Relaxed structures: In0.4375Ga0.5625As/In0.375Al0.625As0.625P0.375 on In0.5Al0.5As(001)

Each layer is strained to the substrate's lattice, and an alloy is one quasirandom cell.

Bulk In0.375Al0.625As0.625P0.375, strained in its (001) plane (10 Al, 10 As, 6 In and 6 P atoms), relaxed in r2SCAN+rVV10:
32
Lattice="8.3099 0 0 0 8.3099 0 0 0 11.1878" pbc="T T T"
Al 0.091 4.105 0.645
In 0.042 0.044 0.695
Al 4.125 0.006 0.727
Al 4.077 4.15 0.673
As 6.24 4.139 1.867
P 6.127 0.016 1.982
P 2.087 4.14 2.047
P 2.197 0.013 2.152
Al 2.153 2.104 3.412
Al 2.114 6.208 3.366
In 6.2 6.241 3.411
In 6.152 2.072 3.457
As 0.109 2.062 4.773
As 0.114 6.249 4.774
P 4.033 2.174 4.894
As 4.04 6.137 4.901
In 4.078 0.049 6.346
Al 4.111 4.103 6.297
In 0.03 4.154 6.32
In 0.074 0.002 6.365
As 2.184 4.142 7.814
As 6.12 4.139 7.754
P 2.077 0.014 7.921
As 6.232 0.013 7.868
Al 6.194 6.201 9.15
Al 2.108 6.256 9.118
Al 2.06 2.058 9.159
Al 6.248 2.11 9.192
P 0.025 2.173 10.43
As 0.021 6.136 10.431
As 4.128 2.064 10.529
As 4.127 6.247 10.538

A superlattice of the two layers (15 Al, 38 As, 14 Ga, 19 In and 10 P atoms), relaxed in r2SCAN:
96
Lattice="8.3099 0 0 0 8.3099 0 0 0 34.2061" pbc="T T T"
Ga 4.106 0.019 0.746
Ga 4.116 4.121 0.716
In 0.007 4.165 0.742
In 0.016 8.294 0.758
As 6.121 0.011 2.209
As 6.106 4.141 2.179
As 2.177 4.228 2.198
As 2.163 8.233 2.244
Ga 6.166 2.095 3.603
Ga 2.134 6.21 3.626
Ga 6.165 6.214 3.565
In 2.115 2.096 3.701
As 8.288 6.148 4.895
As 8.168 2.172 5.038
As 4.169 6.229 5.046
As 4.278 2.075 5.172
Ga 8.254 4.205 6.432
Ga 4.192 4.191 6.464
Ga 4.201 8.269 6.47
In 8.263 8.272 6.455
As 2.183 0.002 7.845
As 2.077 4.16 7.756
As 6.215 4.267 7.887
As 6.124 8.208 7.977
In 2.146 2.105 9.397
In 6.18 2.105 9.404
In 2.135 6.212 9.393
Ga 6.177 6.216 9.397
As 8.201 6.229 10.758
As 0.006 2.081 10.881
As 4.27 6.215 10.963
As 4.167 2.09 11.089
Ga 4.204 4.194 12.41
In 8.263 4.197 12.391
Ga 4.209 8.267 12.403
In 8.26 8.268 12.38
As 2.179 4.277 13.779
As 2.17 8.186 13.774
As 6.132 4.16 13.942
As 6.145 8.306 13.954
In 2.13 2.076 15.197
Ga 6.173 2.089 15.329
Ga 2.133 6.232 15.253
Ga 6.183 6.223 15.332
As 0.039 6.156 16.604
As 8.26 2.16 16.653
As 4.12 6.246 16.737
As 4.197 2.066 16.801
Al 0.081 4.165 18.065
Al 4.094 4.169 18.088
In 0.039 8.305 18.135
Al 4.134 8.298 18.145
As 6.241 4.176 19.303
P 6.123 8.305 19.421
P 2.094 4.152 19.456
P 2.208 0.01 19.575
Al 2.157 2.108 20.832
Al 2.126 6.211 20.798
In 6.158 2.079 20.866
In 6.192 6.247 20.883
As 0.112 2.064 22.195
As 0.125 6.249 22.212
P 4.039 2.177 22.32
As 4.032 6.138 22.358
Al 4.112 4.097 23.742
In 0.079 0.006 23.8
In 4.083 0.057 23.793
In 0.036 4.151 23.756
As 6.128 4.136 25.195
As 6.241 0.013 25.316
As 2.185 4.138 25.258
P 2.076 0.015 25.367
Al 2.06 2.058 26.608
Al 6.257 2.112 26.644
Al 6.203 6.196 26.601
Al 2.11 6.254 26.567
P 0.033 2.178 27.89
As 0.028 6.126 27.896
As 4.131 2.063 27.971
As 4.131 6.242 27.985
In 0.048 0.044 29.336
Al 0.101 4.097 29.316
Al 4.08 4.142 29.311
Al 4.13 0.007 29.358
As 6.229 4.12 30.519
P 6.129 0.026 30.611
P 2.115 4.131 30.72
P 2.207 0.012 30.79
Al 2.132 6.221 32.021
In 6.183 6.245 32.025
Al 2.175 2.079 32.087
In 6.125 2.059 32.126
As 0.104 2.067 33.41
As 0.097 6.237 33.375
P 4.033 2.073 33.622
As 4.064 6.226 33.571
